Relaxed surfaces of AcMg3Sb3 (R-3)

Miller indices refer to the conventional cell with roughly a = 8.2 Å, c = 23.2 Å. A slab's termination, or an adsorbate's site, needn't be the most stable one. Unless it was free, the lattice is the bulk crystal's, which may come from another functional.

A (11-23) slab (6 Ac, 18 Mg and 18 Sb atoms), relaxed in r2SCAN+rVV10:
42
Lattice="9.112 0 0 3.6637 13.6703 0 0 0 25.2809" pbc="T T F"
Mg 7.069 12.768 8.232
Mg 4.45 3.642 8.432
Mg 5.879 8.245 8.4
Sb 3.889 6.342 8.603
Sb 2.569 1.677 8.724
Sb 5.042 10.892 8.714
Sb 9.592 12.06 9.044
Ac 8.765 0.147 9.122
Ac 11.248 9.144 9.078
Sb 7.016 2.911 9.283
Sb 8.386 7.595 9.313
Mg 6.428 5.614 10.045
Mg 5.113 0.941 10.155
Mg 7.704 10.249 10.183
Mg 3.418 6.345 11.433
Mg 2.181 1.933 11.549
Mg 4.566 10.958 11.592
Sb 2.616 9.022 12.288
Sb 3.858 13.626 12.327
Sb 1.379 4.532 12.39
Ac 7.558 2.884 12.621
Ac 8.787 7.387 12.66
Sb 5.854 5.74 12.891
Sb 4.617 1.25 12.993
Sb 7.039 10.316 12.954
Mg 5.052 8.339 13.732
Mg 6.331 12.984 13.689
Mg 3.815 3.927 13.847
Mg 8.641 0.022 15.098
Mg 11.232 9.331 15.126
Mg 9.917 4.658 15.236
Sb 7.959 2.677 15.968
Sb 9.328 7.361 15.998
Ac 5.097 1.128 16.202
Ac 7.58 10.125 16.159
Sb 10.416 11.882 16.237
Sb 4.664 8.595 16.557
Sb 5.855 13.049 16.567
Sb 3.344 3.93 16.678
Mg 2.783 6.629 16.849
Mg 1.354 2.027 16.881
Mg 3.828 11.174 17.049

A (10-11) slab (4 Ac, 12 Mg and 12 Sb atoms), relaxed in r2SCAN+rVV10:
28
Lattice="8.1711 0 0 -4.0855 8.1447 0 0 0 28.2203" pbc="T T F"
Sb 1.302 1.084 7.811
Mg 6.896 0.259 8.458
Mg -2.946 6.712 8.933
Sb 2.635 5.641 9.004
Ac 0.136 3.561 9.63
Sb 5.431 1.84 10.213
Mg 2.707 0.927 10.293
Mg 1.376 7.159 11.087
Sb -1.328 6.248 11.193
Ac 4.09 4.437 11.826
Sb 1.406 2.464 12.43
Mg 6.857 1.654 12.73
Mg -2.648 7.822 13.209
Sb 2.778 7.025 13.564
Sb 5.393 3.17 14.656
Mg 2.648 2.373 15.011
Mg 5.4 0.395 15.49
Sb -1.406 7.73 15.791
Ac 4.081 5.757 16.394
Sb 1.328 3.946 17.028
Mg -1.376 3.035 17.133
Mg 1.378 1.122 17.927
Sb 6.826 0.21 18.007
Ac -0.136 6.633 18.59
Sb 5.536 4.553 19.216
Mg 2.946 3.482 19.287
Mg 5.36 1.79 19.763
Sb 2.784 0.965 20.41

A (0001) slab (4 Ac, 12 Mg and 12 Sb atoms), relaxed in r2SCAN+rVV10:
28
Lattice="8.1711 0 0 -4.0855 7.0763 0 0 0 31.4147" pbc="T T F"
Ac 0 0 8.385
Sb -1.356 2.352 9.895
Sb 2.727 4.726 9.895
Sb -1.37 7.075 9.895
Mg 5.387 0.003 10.801
Mg 1.394 2.41 10.801
Mg 5.475 4.664 10.801
Mg -1.324 2.296 12.812
Mg 2.76 4.782 12.812
Mg -1.435 7.075 12.812
Sb 5.398 0 13.7
Sb 1.387 2.402 13.7
Sb -2.699 4.674 13.7
Ac 4.086 2.359 15.708
Ac 0 4.718 15.707
Sb 2.773 0 17.714
Sb -1.386 2.402 17.714
Sb 2.699 4.675 17.714
Mg 5.521 0.001 18.603
Mg 1.326 2.294 18.603
Mg 5.41 4.781 18.603
Mg -1.39 2.412 20.614
Mg 2.691 4.667 20.614
Mg -1.302 7.074 20.614
Sb 5.456 0.001 21.52
Sb 1.359 2.351 21.52
Sb 5.442 4.724 21.52
Ac 0 0 23.03

A (11-26) slab (8 Ac, 24 Mg and 24 Sb atoms), relaxed in r2SCAN+rVV10:
56
Lattice="12.2391 0 0 -5.4552 13.0591 0 0 0 27.064" pbc="T T F"
Ac 0.479 5.317 8.168
Sb 3.339 4.008 8.303
Sb -0.424 12.583 8.324
Sb 1.427 8.268 8.412
Mg 1.801 11.046 8.352
Mg 5.472 2.177 8.542
Mg 3.777 6.765 8.574
Sb 3.988 11.843 9.893
Sb 7.599 3.087 10.163
Sb 5.765 7.582 10.247
Mg 6.966 0.236 10.475
Mg 5.331 4.785 10.527
Mg 3.371 9.168 10.611
Ac 6.993 10.568 10.816
Mg -1.597 12.088 10.805
Ac 10.518 1.735 10.859
Mg 2.166 3.359 10.865
Mg 0.068 7.793 10.932
Sb 1.427 0.615 11.156
Sb -0.33 4.893 11.197
Sb -2.223 9.328 11.207
Sb 3.924 4.165 12.986
Sb 1.982 8.485 13.014
Sb 0.226 12.884 13.048
Mg 3.264 1.369 13.346
Mg 1.556 5.664 13.312
Mg -0.423 10.116 13.28
Ac 6.963 2.882 13.497
Ac 5.136 7.284 13.567
Mg -3.404 8.798 13.718
Mg 0.282 0.05 13.784
Mg -1.696 4.503 13.752
Sb 10.117 1.682 14.05
Sb 6.417 10.342 14.016
Sb 8.174 6.002 14.078
Sb 2.083 0.839 15.857
Sb 0.189 5.273 15.867
Sb -1.567 9.551 15.908
Mg -0.209 2.373 16.132
Mg -2.306 6.807 16.199
Ac 1.581 8.432 16.205
Ac -0.35 12.658 16.248
Mg -3.999 11.138 16.259
Mg 8.727 0.998 16.453
Mg 6.768 5.381 16.537
Mg 5.132 9.931 16.589
Sb 6.334 2.585 16.817
Sb 4.5 7.08 16.901
Sb 2.655 11.383 17.171
Mg 8.322 3.402 18.49
Mg 6.626 7.99 18.522
Sb 10.672 1.899 18.652
Sb 7.067 10.643 18.74
Mg 4.842 12.18 18.712
Sb 8.76 6.158 18.761
Ac -0.62 4.85 18.896
